Relaxed structures from a DFT study of Ga on Si's site next to Sb on Si's site in SiGe (F-43m)

They can include metastable forms and reference structures, such as a clean host or a free molecule. Learned potentials proposed many of the starting structures, and made any amorphous part.

A periodic cell (GaGe128SbSi126), relaxed in HSE06:
256
Lattice="-11.1025 11.1025 11.1025 11.1025 -11.1025 11.1025 11.1025 11.1025 -11.1025" pbc="T T T"
Ge 11.103 11.1 -8.327
Si 9.737 6.951 -6.932
Si 6.944 9.712 -6.943
Si 9.712 12.488 -6.943
Ge 5.555 8.329 -5.552
Ge 8.327 11.102 -5.552
Ge 5.558 13.878 -5.557
Ge 8.336 5.573 -5.539
Ge 13.892 5.55 -5.539
Ge 11.101 8.342 -5.539
Si 9.717 4.166 -4.162
Si 15.275 4.165 -4.155
Si 6.942 6.949 -4.155
Si 12.492 6.942 -4.165
Si 4.167 9.715 -4.166
Si 9.716 9.724 -4.155
Si 6.941 12.49 -4.166
Si 4.174 15.263 -4.171
Si 4.152 4.166 -4.149
Ge 2.769 2.775 -2.766
Ge 8.33 2.779 -2.773
Ge 13.886 2.778 -2.77
Ge 5.554 5.553 -2.774
Ge 11.105 5.555 -2.775
Ge 2.781 8.324 -2.779
Ge 8.328 8.335 -2.77
Ge 5.554 11.103 -2.776
Ge 2.789 13.882 -2.787
Ge 5.548 16.647 -2.767
Ge 2.771 19.425 -2.769
Si 4.161 1.388 -1.383
Si 9.715 1.389 -1.387
Si 15.268 1.389 -1.385
Si 20.813 1.387 -1.384
Si 1.384 4.163 -1.382
Si 6.939 4.164 -1.387
Si 12.491 4.164 -1.389
Si 4.167 6.938 -1.387
Si 9.715 6.94 -1.389
Si 15.264 6.936 -1.39
Si 1.398 9.714 -1.393
Si 6.94 9.718 -1.385
Si 12.487 9.714 -1.39
Si 4.166 12.49 -1.391
Si 1.398 15.249 -1.397
Si 6.938 15.262 -1.384
Si 4.159 18.037 -1.381
Si 1.382 20.813 -1.381
Ge 2.774 -0.002 0.002
Ge 8.326 0.003 0
Ge 13.872 0.008 0
Ge 19.429 -0.003 0.002
Ge -0.002 2.774 0.002
Ge 5.553 2.775 0
Ge 11.101 2.778 0
Ge 16.656 2.775 0.002
Ge 2.783 5.546 -0.001
Ge 13.878 5.549 0.001
Ge 8.329 5.551 0
Ge 0.022 8.31 -0.007
Ge 5.559 8.322 0
Ge 11.1 8.327 0.001
Ge 2.792 11.091 0.001
Ge 8.326 11.106 0.002
Ge 0.028 13.861 -0.016
Ge 5.548 13.878 0.002
Ge 2.765 16.653 0.004
Ge -0.001 19.42 0.004
Si 4.176 -1.375 1.389
Si 9.711 -1.383 1.389
Si 15.258 -1.376 1.386
Si 1.387 1.386 1.389
Si 6.944 1.393 1.388
Si 12.487 1.393 1.388
Si 18.043 1.386 1.387
Si -1.387 4.161 1.388
Si 4.167 4.161 1.389
Si 9.712 4.161 1.387
Si 15.266 4.162 1.387
Si 1.4 6.93 1.389
Si 6.943 6.936 1.388
Si 12.475 6.924 1.385
Si -1.35 9.686 1.403
Si 4.174 9.707 1.386
Si 9.712 9.715 1.387
Si 1.405 12.486 1.367
Si 6.937 12.492 1.387
Ga -1.341 15.313 1.356
Si 4.159 15.268 1.387
Si 1.405 18.06 1.407
Si -1.387 20.814 1.387
Ge 2.793 -2.757 2.773
Ge 8.326 -2.776 2.774
Ge 13.88 -2.773 2.774
Ge 5.559 0.009 2.774
Ge 11.103 0.001 2.775
Ge 16.657 -0.001 2.774
Ge 2.775 2.775 2.774
Ge 8.328 2.777 2.776
Ge 13.878 2.776 2.776
Ge 11.095 5.544 2.778
Ge 16.652 5.547 2.778
Ge -0.001 5.551 2.772
Ge 5.552 5.552 2.775
Ge 2.778 8.33 2.774
Ge 8.326 8.328 2.776
Ge 13.852 8.301 2.782
Ge 0.011 11.118 2.774
Ge 5.55 11.106 2.774
Ge 11.098 11.101 2.778
Ge 2.769 13.883 2.776
Ge 0.035 16.689 2.797
Ge 5.548 16.654 2.775
Ge -2.771 19.423 2.775
Ge -2.654 14.001 2.913
Si 4.164 -4.16 4.164
Si 15.269 -4.162 4.162
Si 1.391 -1.387 4.164
Si 6.94 -1.386 4.162
Si 12.493 -1.387 4.161
Si 4.165 1.39 4.162
Si 9.717 1.39 4.163
Si 15.272 1.388 4.158
Si -4.159 4.161 4.16
Si 1.383 4.163 4.158
Si 6.94 4.166 4.162
Si 12.49 4.162 4.164
Si -1.385 6.937 4.167
Si 4.163 6.942 4.161
Si 9.713 6.939 4.164
Si 15.262 6.931 4.167
Si -4.151 9.679 4.203
Si 1.388 9.718 4.162
Si 6.939 9.722 4.158
Si 12.482 9.711 4.167
Si -1.371 12.471 4.21
Si 4.16 12.496 4.159
Si -4.184 15.283 4.21
Si 1.399 15.289 4.17
Si 6.936 15.264 4.159
Ge 5.554 -2.775 5.548
Ge 11.106 -2.784 5.54
Ge 2.775 0.003 5.548
Ge 8.33 -0.001 5.547
Ge 13.887 -0.001 5.542
Ge -0.007 2.777 5.544
Ge 5.55 2.779 5.547
Ge 2.767 5.555 5.54
Ge 5.55 8.336 5.542
Ge 8.326 11.11 5.546
Ge 13.881 -5.55 5.551
Ge 11.104 2.776 5.552
Ge -2.777 5.55 5.552
Ge 13.875 5.548 5.556
Ge 8.326 5.553 5.552
Ge -5.559 8.304 5.575
Ge 0 8.33 5.551
Ge 11.098 8.324 5.556
Ge -2.774 11.093 5.577
Ge 2.777 11.107 5.55
Ge -5.561 13.881 5.577
Ge 0.021 13.888 5.563
Ge 5.55 13.879 5.55
Si 9.713 -6.939 6.939
Si 6.938 -4.174 6.928
Si 12.492 -4.164 6.937
Si 4.162 -1.389 6.935
Si 9.72 -1.398 6.922
Si 1.377 1.388 6.928
Si 6.944 1.394 6.932
Si 12.506 1.389 6.926
Si -1.389 4.163 6.939
Si 4.153 4.169 6.922
Si 9.719 4.169 6.939
Si 1.387 6.941 6.937
Si 12.486 6.935 6.945
Si 6.94 6.956 6.926
Si -6.943 9.711 6.949
Si 4.163 9.719 6.936
Si 9.711 9.725 6.931
Si 1.397 12.494 6.947
Si 6.938 12.493 6.937
Si -4.162 6.926 6.954
Si -1.386 9.704 6.953
Si -4.166 12.488 6.952
Ge 8.327 -8.328 8.327
Ge 5.559 -5.553 8.332
Ge 11.105 -5.554 8.325
Ge 2.776 -2.775 8.327
Ge 8.335 -2.795 8.305
Ge -0.003 0.008 8.332
Ge 5.555 0.004 8.314
Ge 11.122 -0.018 8.292
Ge -2.777 2.777 8.327
Ge 2.756 2.784 8.305
Ge 8.328 2.778 8.323
Ge -0.003 5.554 8.325
Ge 5.533 5.572 8.292
Ge 11.101 5.55 8.339
Ge -2.777 8.321 8.336
Ge 2.772 8.333 8.324
Ge 8.33 8.341 8.315
Ge -5.554 11.1 8.335
Ge 0.001 11.106 8.328
Ge 5.551 11.106 8.326
Ge 11.095 11.1 8.335
Si 6.943 -6.941 9.718
Si 9.718 -4.168 9.713
Si 6.929 -1.418 9.682
Si -1.39 1.392 9.718
Si 4.132 1.379 9.682
Si 9.774 1.398 9.668
Si 1.383 4.167 9.713
Si 6.949 4.224 9.668
Si -1.389 6.936 9.72
Si 4.162 6.95 9.71
Si 9.697 6.95 9.706
Si -4.164 9.712 9.72
Si 1.386 9.719 9.715
Si 6.938 9.717 9.712
Ge 8.449 -0.106 10.984
Ge 5.445 2.898 10.984
Ge 8.331 -5.555 11.102
Ge 5.554 -2.786 11.104
Ge 2.765 0.003 11.104
Ge -0.004 2.781 11.102
Ge -2.778 5.55 11.105
Ge 2.758 5.574 11.096
Ge 8.309 5.58 11.087
Ge -5.554 8.326 11.104
Ge -0.006 8.335 11.102
Ge 5.539 8.344 11.104
Si 6.94 -4.173 12.491
Si 4.121 -1.429 12.478
Si 1.378 1.389 12.491
Sb 6.942 1.392 12.512
Si -1.39 4.165 12.491
Si 4.134 4.202 12.505
Si -4.166 6.939 12.491
Si 1.378 6.952 12.492
Si 6.934 6.957 12.47
Ge 8.328 -8.329 13.875
Ge 8.326 -2.785 13.877
Ge -2.778 2.777 13.875
Ge 2.766 2.776 13.877
Ge -0.001 5.551 13.875
Ge 5.566 5.563 13.876
Ge 5.427 -0.124 13.993
Si -1.39 1.393 15.263
Si 4.127 1.401 15.306
Si 1.385 4.167 15.269
Si -1.389 6.935 15.261
Ge -2.775 5.544 16.646
Ge 2.752 -0.007 16.677
Ge -0.002 2.775 16.655
Si 1.374 1.39 18.057

A periodic cell (GaGe128SbSi126), relaxed in DD-r2SCAN (7.7% exact exchange):
256
Lattice="-11.077 11.077 11.077 11.077 -11.077 11.077 11.077 11.077 -11.077" pbc="T T T"
Ge 11.077 11.074 -8.308
Si 9.714 6.934 -6.917
Si 6.928 9.689 -6.927
Si 9.69 12.459 -6.927
Ge 13.859 5.537 -5.526
Ge 8.317 5.56 -5.525
Ge 5.542 8.309 -5.539
Ge 11.075 8.321 -5.526
Ge 8.308 11.076 -5.539
Ge 5.544 13.846 -5.543
Si 9.695 4.157 -4.151
Si 12.463 6.925 -4.155
Si 4.157 9.692 -4.156
Si 6.925 12.461 -4.155
Si 4.163 15.228 -4.16
Si 4.142 4.156 -4.14
Si 15.239 4.155 -4.146
Si 6.926 6.933 -4.145
Si 9.694 9.701 -4.146
Ge 2.763 2.769 -2.759
Ge 8.31 2.772 -2.766
Ge 13.853 2.771 -2.763
Ge 5.541 5.54 -2.767
Ge 11.08 5.541 -2.768
Ge 2.775 8.305 -2.772
Ge 8.309 8.315 -2.763
Ge 5.541 11.077 -2.769
Ge 2.782 13.849 -2.779
Ge 5.535 16.609 -2.76
Ge 2.764 19.38 -2.762
Si 4.151 1.384 -1.379
Si 9.692 1.385 -1.383
Si 15.233 1.386 -1.381
Si 20.765 1.383 -1.38
Si 1.381 4.153 -1.378
Si 6.923 4.154 -1.383
Si 12.462 4.154 -1.385
Si 4.157 6.922 -1.383
Si 9.692 6.924 -1.385
Si 15.229 6.92 -1.386
Si 1.395 9.692 -1.388
Si 6.924 9.695 -1.381
Si 12.458 9.691 -1.386
Si 4.156 12.46 -1.387
Si 1.394 15.214 -1.392
Si 6.922 15.227 -1.38
Si 4.149 17.995 -1.377
Si 1.379 20.765 -1.377
Ge 2.768 -0.002 0.002
Ge 8.306 0.002 0.001
Ge 13.841 0.007 0.001
Ge 19.384 -0.003 0.003
Ge -0.002 2.767 0.003
Ge 5.54 2.768 0.001
Ge 11.076 2.771 0.001
Ge 16.618 2.768 0.003
Ge 2.776 5.533 0
Ge 8.309 5.538 0.001
Ge 13.845 5.536 0.002
Ge 0.022 8.29 -0.006
Ge 5.545 8.303 0.001
Ge 11.074 8.307 0.002
Ge 2.784 11.066 0.002
Ge 8.306 11.08 0.003
Ge 0.025 13.832 -0.012
Ge 5.535 13.846 0.003
Ge 2.759 16.615 0.004
Ge -0.001 19.375 0.004
Si 4.165 -1.373 1.387
Si 9.689 -1.381 1.386
Si 15.223 -1.374 1.383
Si 1.384 1.383 1.386
Si 6.927 1.389 1.386
Si 12.458 1.389 1.385
Si 18.001 1.383 1.384
Si -1.384 4.151 1.386
Si 4.157 4.151 1.386
Si 9.689 4.151 1.385
Si 15.23 4.152 1.385
Si 1.397 6.913 1.387
Si 6.927 6.92 1.385
Si 12.446 6.908 1.383
Si -1.347 9.663 1.4
Si 4.164 9.685 1.383
Si 9.69 9.692 1.385
Si 1.4 12.458 1.365
Si 6.921 12.463 1.384
Si 4.149 15.232 1.385
Ga -1.338 15.278 1.355
Si 1.401 18.017 1.404
Si -1.384 20.765 1.385
Ge 2.786 -2.752 2.767
Ge 8.307 -2.77 2.768
Ge 13.848 -2.767 2.769
Ge 5.546 0.008 2.769
Ge 11.077 0.001 2.769
Ge 16.618 -0.001 2.768
Ge -2.769 2.767 2.767
Ge 2.769 2.769 2.768
Ge 8.308 2.77 2.77
Ge 13.846 2.769 2.77
Ge -0.001 5.537 2.767
Ge 5.539 5.539 2.769
Ge 11.069 5.531 2.772
Ge 16.614 5.534 2.772
Ge -2.77 8.299 2.769
Ge 2.771 8.31 2.769
Ge 8.307 8.308 2.77
Ge 13.82 8.282 2.777
Ge 0.011 11.092 2.768
Ge 5.537 11.08 2.768
Ge 11.072 11.076 2.772
Ge 2.762 13.851 2.77
Ge 0.033 16.649 2.789
Ge 5.535 16.616 2.769
Ge -2.765 19.378 2.77
Ge -2.644 13.972 2.905
Si 15.237 1.384 4.149
Si 1.38 4.153 4.15
Si 6.923 9.699 4.149
Si 4.154 -4.151 4.155
Si 15.234 -4.153 4.154
Si 1.387 -1.384 4.155
Si 6.924 -1.383 4.153
Si 12.464 -1.385 4.152
Si 4.155 1.386 4.153
Si 9.694 1.386 4.154
Si -4.15 4.151 4.152
Si 6.924 4.156 4.154
Si 12.461 4.152 4.155
Si -1.382 6.92 4.158
Si 4.153 6.926 4.152
Si 9.69 6.923 4.155
Si 15.227 6.915 4.158
Si -4.142 9.656 4.195
Si 1.385 9.695 4.154
Si 12.453 9.689 4.158
Si -1.367 12.444 4.2
Si 4.15 12.467 4.15
Si -4.172 15.248 4.2
Si 6.92 15.229 4.15
Si 1.395 15.253 4.16
Ge 13.848 -5.538 5.539
Ge 5.541 -2.769 5.536
Ge 11.08 -2.777 5.529
Ge 2.769 0.003 5.536
Ge 8.31 -0.001 5.535
Ge 13.855 -0.001 5.531
Ge -0.008 2.77 5.532
Ge 5.537 2.772 5.535
Ge 11.078 2.769 5.54
Ge -2.77 5.537 5.54
Ge 2.761 5.542 5.529
Ge 8.307 5.54 5.54
Ge 13.843 5.535 5.544
Ge 0 8.31 5.539
Ge 5.537 8.317 5.531
Ge 11.073 8.305 5.544
Ge 2.77 11.081 5.538
Ge 8.307 11.083 5.534
Ge 5.537 13.847 5.538
Ge -5.546 8.285 5.563
Ge -2.767 11.068 5.564
Ge -5.548 13.849 5.564
Ge 0.021 13.856 5.552
Si 9.691 -6.924 6.923
Si 6.922 -4.165 6.913
Si 12.463 -4.155 6.922
Si 4.152 -1.386 6.92
Si 9.697 -1.394 6.908
Si 1.373 1.384 6.913
Si 6.928 1.39 6.917
Si 12.477 1.385 6.911
Si -1.386 4.153 6.923
Si 4.144 4.159 6.908
Si 9.697 4.159 6.924
Si -4.153 6.909 6.939
Si 1.384 6.925 6.922
Si 6.923 6.939 6.911
Si 12.457 6.919 6.93
Si -6.927 9.688 6.934
Si -1.383 9.681 6.937
Si 4.153 9.696 6.921
Si 9.689 9.702 6.917
Si -4.156 12.46 6.936
Si 1.394 12.465 6.932
Si 6.922 12.464 6.922
Ge 8.308 -8.309 8.308
Ge 5.545 -5.541 8.313
Ge 11.079 -5.542 8.306
Ge 2.769 -2.769 8.309
Ge 8.315 -2.789 8.287
Ge -0.003 0.007 8.313
Ge 5.542 0.004 8.296
Ge 11.097 -0.017 8.275
Ge -2.771 2.77 8.308
Ge 2.749 2.777 8.287
Ge 8.309 2.771 8.305
Ge -0.004 5.541 8.306
Ge 11.075 5.537 8.32
Ge 5.521 5.559 8.275
Ge -2.77 8.302 8.318
Ge 2.766 8.313 8.305
Ge 8.31 8.321 8.298
Ge -5.542 11.074 8.316
Ge 0.001 11.08 8.31
Ge 5.538 11.08 8.308
Ge 11.07 11.074 8.317
Si 9.752 1.396 9.648
Si 6.934 4.214 9.648
Si 6.926 -6.925 9.696
Si 9.696 -4.159 9.692
Si 6.913 -1.416 9.66
Si -1.387 1.388 9.696
Si 4.122 1.375 9.66
Si 1.379 4.157 9.692
Si -1.386 6.92 9.699
Si 4.153 6.934 9.689
Si 9.675 6.932 9.685
Si -4.155 9.69 9.698
Si 1.383 9.696 9.694
Si 6.922 9.695 9.69
Ge 8.43 -0.106 10.958
Ge 5.432 2.892 10.958
Ge 8.312 -5.542 11.077
Ge 5.541 -2.78 11.079
Ge 2.758 0.003 11.079
Ge -0.004 2.774 11.077
Ge -2.772 5.537 11.08
Ge 2.751 5.561 11.071
Ge 8.293 5.564 11.065
Ge -5.541 8.307 11.079
Ge -0.006 8.315 11.077
Ge 5.527 8.323 11.079
Si 6.919 6.938 12.442
Si 6.924 -4.163 12.463
Si 4.112 -1.426 12.45
Si 1.375 1.386 12.463
Sb 6.928 1.39 12.484
Si -1.387 4.155 12.463
Si 4.124 4.192 12.477
Si -4.156 6.923 12.463
Si 1.374 6.936 12.464
Ge -2.772 2.77 13.844
Ge 2.76 2.769 13.846
Ge -0.001 5.538 13.844
Ge 5.553 5.55 13.845
Ge 5.414 -0.124 13.962
Si -1.388 1.389 15.229
Si 1.382 4.157 15.235
Si -1.386 6.919 15.227
Si 4.117 1.397 15.272
Ge 2.746 -0.007 16.64
Ge -0.002 2.769 16.617
Ge -2.769 5.531 16.609
Si 1.37 1.386 18.016

A periodic cell (GaGe128SbSi126), relaxed in r2SCAN:
256
Lattice="-11.0935 11.0935 11.0935 11.0935 -11.0935 11.0935 11.0935 11.0935 -11.0935" pbc="T T T"
Ge 11.093 11.091 -8.32
Si 9.729 6.944 -6.928
Si 6.938 9.703 -6.937
Si 9.704 12.477 -6.937
Ge 5.553 13.866 -5.551
Ge 13.88 5.545 -5.535
Ge 8.329 5.569 -5.533
Ge 5.551 8.321 -5.547
Ge 11.092 8.334 -5.535
Ge 8.32 11.092 -5.547
Si 9.709 4.163 -4.157
Si 15.262 4.162 -4.152
Si 6.936 6.943 -4.151
Si 12.482 6.936 -4.161
Si 4.164 9.707 -4.162
Si 9.708 9.716 -4.152
Si 6.935 12.479 -4.161
Si 4.169 15.25 -4.166
Si 4.149 4.162 -4.146
Ge 2.767 2.773 -2.763
Ge 8.323 2.776 -2.77
Ge 13.874 2.775 -2.767
Ge 5.549 5.548 -2.771
Ge 11.096 5.55 -2.772
Ge 2.779 8.317 -2.776
Ge 8.321 8.328 -2.767
Ge 5.549 11.094 -2.773
Ge 2.786 13.87 -2.783
Ge 5.543 16.633 -2.764
Ge 2.768 19.409 -2.766
Si 4.157 1.386 -1.381
Si 9.707 1.387 -1.385
Si 15.256 1.388 -1.383
Si 20.795 1.385 -1.382
Si 1.383 4.159 -1.38
Si 6.934 4.16 -1.385
Si 12.48 4.16 -1.387
Si 4.163 6.932 -1.385
Si 9.706 6.934 -1.387
Si 15.252 6.93 -1.388
Si 1.397 9.706 -1.391
Si 6.934 9.709 -1.383
Si 12.476 9.705 -1.388
Si 4.162 12.479 -1.389
Si 1.396 15.237 -1.394
Si 6.932 15.249 -1.382
Si 4.155 18.021 -1.379
Si 1.381 20.796 -1.379
Ge 2.772 -0.002 0.002
Ge 8.319 0.002 0.001
Ge 13.861 0.007 0.001
Ge 19.412 -0.003 0.003
Ge -0.002 2.771 0.003
Ge 5.549 2.772 0.001
Ge 11.092 2.775 0.001
Ge 16.643 2.772 0.003
Ge 2.78 5.541 0
Ge 8.322 5.546 0.001
Ge 13.866 5.544 0.002
Ge 0.023 8.302 -0.006
Ge 5.554 8.315 0.001
Ge 11.091 8.32 0.002
Ge 2.788 11.082 0.002
Ge 8.318 11.096 0.003
Ge 0.024 13.853 -0.012
Ge 5.543 13.866 0.003
Ge 2.763 16.639 0.005
Ge -0.001 19.404 0.005
Si 4.171 -1.375 1.389
Si 9.703 -1.383 1.388
Si 15.246 -1.376 1.385
Si 1.386 1.385 1.388
Si 6.937 1.391 1.388
Si 12.477 1.391 1.387
Si 18.028 1.385 1.386
Si -1.386 4.158 1.388
Si 4.164 4.157 1.388
Si 9.704 4.157 1.387
Si 15.253 4.158 1.387
Si 1.399 6.923 1.389
Si 6.937 6.93 1.387
Si 12.465 6.918 1.385
Si -1.348 9.677 1.402
Si 4.17 9.699 1.385
Si 9.704 9.707 1.387
Si 1.401 12.477 1.367
Si 6.931 12.482 1.386
Ga -1.339 15.301 1.356
Si 4.156 15.255 1.387
Si 1.403 18.043 1.406
Si -1.386 20.796 1.387
Ge 2.79 -2.756 2.771
Ge 8.319 -2.774 2.772
Ge 13.869 -2.771 2.773
Ge 5.554 0.008 2.773
Ge 11.094 0.001 2.773
Ge 16.643 -0.001 2.772
Ge -2.773 2.771 2.771
Ge 2.773 2.773 2.772
Ge 8.321 2.774 2.775
Ge 13.867 2.773 2.774
Ge -0.001 5.546 2.771
Ge 5.547 5.547 2.773
Ge 11.085 5.539 2.776
Ge 16.638 5.542 2.776
Ge -2.774 8.311 2.773
Ge 2.775 8.322 2.773
Ge 8.319 8.32 2.774
Ge 13.84 8.294 2.781
Ge 0.011 11.108 2.772
Ge 5.545 11.097 2.772
Ge 11.088 11.092 2.776
Ge 2.766 13.872 2.774
Ge 5.544 16.64 2.774
Ge 0.033 16.673 2.793
Ge -2.769 19.407 2.774
Ge -2.646 13.995 2.91
Si 4.16 -4.157 4.161
Si 15.256 -4.159 4.16
Si 1.389 -1.386 4.161
Si 6.934 -1.385 4.159
Si 12.482 -1.387 4.158
Si 4.161 1.388 4.159
Si 9.709 1.388 4.16
Si 15.26 1.386 4.155
Si -4.156 4.157 4.158
Si 1.382 4.159 4.156
Si 6.935 4.163 4.16
Si 12.48 4.158 4.161
Si -1.384 6.931 4.164
Si 4.16 6.936 4.158
Si 9.705 6.933 4.161
Si 15.25 6.925 4.164
Si -4.148 9.67 4.201
Si 1.387 9.71 4.16
Si 6.933 9.713 4.155
Si 12.471 9.703 4.164
Si -1.369 12.463 4.206
Si 4.156 12.485 4.156
Si -4.178 15.271 4.206
Si 1.397 15.276 4.166
Si 6.93 15.251 4.157
Ge 13.869 -5.546 5.547
Ge 5.549 -2.774 5.545
Ge 11.096 -2.781 5.537
Ge 2.773 0.003 5.545
Ge 8.323 -0.001 5.543
Ge 13.875 -0.001 5.539
Ge -0.008 2.774 5.54
Ge 5.545 2.776 5.543
Ge 11.095 2.773 5.548
Ge -2.774 5.545 5.548
Ge 2.765 5.55 5.537
Ge 8.319 5.548 5.548
Ge 0 8.323 5.547
Ge 5.545 8.329 5.539
Ge 2.774 11.098 5.546
Ge 8.319 11.1 5.542
Ge 5.545 13.867 5.547
Ge 13.863 5.543 5.552
Ge -5.555 8.297 5.571
Ge 11.089 8.317 5.552
Ge -2.771 11.085 5.572
Ge -5.556 13.869 5.572
Ge 0.022 13.876 5.56
Si 9.705 -6.934 6.934
Si 6.932 -4.171 6.923
Si 12.481 -4.161 6.932
Si 4.158 -1.388 6.93
Si 9.712 -1.396 6.918
Si 1.375 1.386 6.923
Si 6.939 1.392 6.927
Si 12.496 1.387 6.921
Si -1.388 4.159 6.934
Si 4.15 4.165 6.918
Si 9.711 4.165 6.934
Si -4.159 6.919 6.95
Si 1.386 6.935 6.932
Si 6.934 6.95 6.921
Si 12.475 6.929 6.94
Si -6.938 9.703 6.945
Si -1.385 9.696 6.948
Si 4.16 9.711 6.931
Si 9.703 9.717 6.927
Si -4.163 12.478 6.947
Si 1.396 12.483 6.943
Si 6.932 12.482 6.932
Ge 8.32 -8.322 8.321
Ge 5.554 -5.549 8.325
Ge 11.096 -5.55 8.319
Ge 2.774 -2.773 8.321
Ge 8.328 -2.793 8.299
Ge -0.003 0.007 8.325
Ge 5.55 0.004 8.308
Ge 11.113 -0.017 8.287
Ge -2.775 2.774 8.321
Ge 2.753 2.781 8.299
Ge 8.322 2.775 8.317
Ge -0.004 5.55 8.319
Ge 11.092 5.545 8.333
Ge 5.529 5.567 8.287
Ge -2.774 8.314 8.33
Ge 2.77 8.326 8.318
Ge 8.323 8.333 8.31
Ge -5.55 11.091 8.329
Ge 0.001 11.096 8.322
Ge 5.546 11.096 8.32
Ge 11.086 11.09 8.329
Si 6.937 -6.936 9.71
Si 9.71 -4.165 9.706
Si 6.924 -1.418 9.674
Si -1.389 1.39 9.71
Si 4.128 1.377 9.674
Si 9.767 1.398 9.662
Si 1.381 4.164 9.706
Si 6.945 4.22 9.662
Si -1.388 6.93 9.713
Si 4.159 6.944 9.703
Si 9.69 6.943 9.7
Si -4.161 9.704 9.712
Si 1.385 9.71 9.708
Si 6.932 9.709 9.704
Ge 8.444 -0.108 10.973
Ge 5.439 2.898 10.973
Ge 8.324 -5.551 11.094
Ge 5.549 -2.784 11.095
Ge 2.762 0.003 11.095
Ge -0.004 2.778 11.094
Ge -2.776 5.545 11.096
Ge 2.755 5.57 11.087
Ge 8.306 5.572 11.082
Ge -5.549 8.319 11.096
Ge -0.007 8.328 11.094
Ge 5.535 8.335 11.096
Si 6.934 -4.17 12.482
Si 4.118 -1.429 12.469
Si 1.377 1.388 12.482
Sb 6.938 1.392 12.503
Si -1.389 4.161 12.481
Si 4.13 4.199 12.496
Si -4.163 6.933 12.482
Si 1.376 6.946 12.483
Si 6.93 6.949 12.46
Ge -2.776 2.774 13.864
Ge 2.764 2.773 13.866
Ge -0.001 5.546 13.864
Ge 5.561 5.558 13.866
Ge 5.421 -0.125 13.984
Si -1.388 6.929 15.249
Si -1.39 1.392 15.251
Si 4.123 1.399 15.295
Si 1.384 4.163 15.258
Ge -0.002 2.773 16.642
Ge -2.773 5.539 16.633
Ge 2.75 -0.007 16.665
Si 1.372 1.388 18.043
